Relaxed crystal structures

Cd2PI (Pna21), relaxed in r2SCAN+rVV10:
{"group": "Pna2_1", "cell": {"a": 7.753, "b": 8.897, "c": 7.325}, "sites": [["P", "4a", 0.1009, 0.1248, 0], ["I", "4a", 0.4053, 0.1277, 0.5019], ["Cd", "4a", 0.4077, 0.1641, 0.9239], ["Cd", "4a", 0.041, 0.0752, 0.3239]]}

Cd4AsPI2 (Pc), relaxed in r2SCAN+rVV10:
{"group": "Pn", "cell": {"a": 7.383, "b": 7.838, "c": 8.953, "beta": 90}, "sites": [["P", "2a", 0, 0.8542, 0.1244], ["As", "2a", 0.4993, 0.6443, 0.8755], ["I", "2a", 0.5013, 0.1531, 0.1282], ["I", "2a", 0.0015, 0.3445, 0.8718], ["Cd", "2a", 0.9208, 0.1577, 0.1597], ["Cd", "2a", 0.4173, 0.3311, 0.8366], ["Cd", "2a", 0.3232, 0.7943, 0.0808], ["Cd", "2a", 0.831, 0.7091, 0.9243]]}

Cd4SbPI2 (Pc), relaxed in r2SCAN+rVV10:
{"group": "Pn", "cell": {"a": 7.512, "b": 8.031, "c": 9.083, "beta": 89.97}, "sites": [["P", "2a", 0, 0.8586, 0.124], ["Sb", "2a", 0.4978, 0.6387, 0.877], ["I", "2a", 0.5004, 0.1489, 0.1287], ["I", "2a", 0.0015, 0.3403, 0.8723], ["Cd", "2a", 0.9139, 0.1543, 0.1517], ["Cd", "2a", 0.4077, 0.3132, 0.8368], ["Cd", "2a", 0.3216, 0.8017, 0.0944], ["Cd", "2a", 0.8461, 0.708, 0.9239]]}

Cd4PTe2I (Pmn21), relaxed in r2SCAN+rVV10:
{"group": "Pmn2_1", "cell": {"a": 9.057, "b": 7.86, "c": 7.444}, "sites": [["P", "2a", 0, 0.8416, 0], ["I", "2a", 0.5, 0.8393, 0.0017], ["Te", "4b", 0.2511, 0.3391, 0.0008], ["Cd", "4b", 0.2094, 0.6757, 0.8765], ["Cd", "2a", 0, 0.1456, 0.9147], ["Cd", "2a", 0.5, 0.1981, 0.8301]]}

CdZnAsI (Pna21), relaxed in r2SCAN+rVV10:
{"group": "Pna2_1", "cell": {"a": 7.701, "b": 8.739, "c": 7.138}, "sites": [["As", "4a", 0.0873, 0.1087, 0], ["I", "4a", 0.3991, 0.1328, 0.4764], ["Cd", "4a", 0.3997, 0.1646, 0.9036], ["Zn", "4a", 0.0473, 0.0874, 0.3269]]}

Cd4SbPBr2 (Pc), relaxed in r2SCAN+rVV10:
{"group": "Pn", "cell": {"a": 7.248, "b": 7.941, "c": 8.737, "beta": 89.85}, "sites": [["P", "2a", 0, 0.8709, 0.124], ["Sb", "2a", 0.4963, 0.6245, 0.8809], ["Br", "2a", 0.4986, 0.145, 0.1298], ["Br", "2a", 0.001, 0.3373, 0.8742], ["Cd", "2a", 0.9032, 0.1682, 0.1477], ["Cd", "2a", 0.3937, 0.2971, 0.8453], ["Cd", "2a", 0.3337, 0.8079, 0.1063], ["Cd", "2a", 0.8557, 0.707, 0.9156]]}

Cd8SbAsP2I4 (P1), relaxed in r2SCAN+rVV10:
{"group": "P1", "cell": {"a": 7.449, "b": 7.933, "c": 9.015, "alpha": 89.92, "beta": 90.02, "gamma": 90.06}, "sites": [["P", "1a", 0, 0.8564, 0.124], ["P", "1a", 0.4958, 0.1439, 0.6175], ["Sb", "1a", 0.4988, 0.6392, 0.8709], ["As", "1a", 0.994, 0.3566, 0.3742], ["I", "1a", 0.4994, 0.1524, 0.1323], ["I", "1a", -0.0018, 0.8514, 0.6176], ["I", "1a", -0.0018, 0.3356, 0.8709], ["I", "1a", 0.5008, 0.6499, 0.3663], ["Cd", "1a", 0.4065, 0.3096, 0.8379], ["Cd", "1a", 0.8495, 0.7128, 0.9148], ["Cd", "1a", 0.3246, 0.8047, 0.0899], ["Cd", "1a", 0.4112, 0.8436, 0.6419], ["Cd", "1a", 0.9143, 0.6656, 0.3285], ["Cd", "1a", 0.3229, 0.2951, 0.4265], ["Cd", "1a", 0.8156, 0.2109, 0.5787], ["Cd", "1a", 0.9189, 0.1551, 0.1626]]}

Cd8SbAsP2I4 (P-4), relaxed in r2SCAN+rVV10:
{"group": "P-4", "cell": {"a": 6.422, "c": 12.941}, "sites": [["Sb", "1a", 0, 0, 0], ["As", "1d", 0.5, 0.5, 0.5], ["P", "2g", 0, 0.5, 0.2565], ["I", "1b", 0, 0, 0.5], ["I", "1c", 0.5, 0.5, 0], ["I", "2g", 0, 0.5, 0.744], ["Cd", "4h", 0.1822, 0.2655, 0.1348], ["Cd", "4h", 0.6735, 0.7565, 0.6234]]}

Cd8SbAsP2I4 (C2), relaxed in r2SCAN+rVV10:
{"group": "C2", "cell": {"a": 11.086, "b": 11.189, "c": 9.06, "beta": 90.3}, "sites": [["Cd", "4c", 0.0315, 0, 0.2262], ["Cd", "4c", 0.0541, 0.6537, 0.2915], ["Cd", "4c", 0.176, 0.3741, 0.5582], ["Cd", "4c", 0.1912, 0.3027, 0.9702], ["Sb", "2a", 0, 0.1539, 0], ["As", "2b", 0, 0.5122, 0.5], ["P", "4c", 0.1772, 0.8325, 0.2456], ["I", "2a", 0, 0.5321, 0], ["I", "2b", 0, 0.1421, 0.5], ["I", "4c", 0.1932, 0.8353, 0.7352]]}
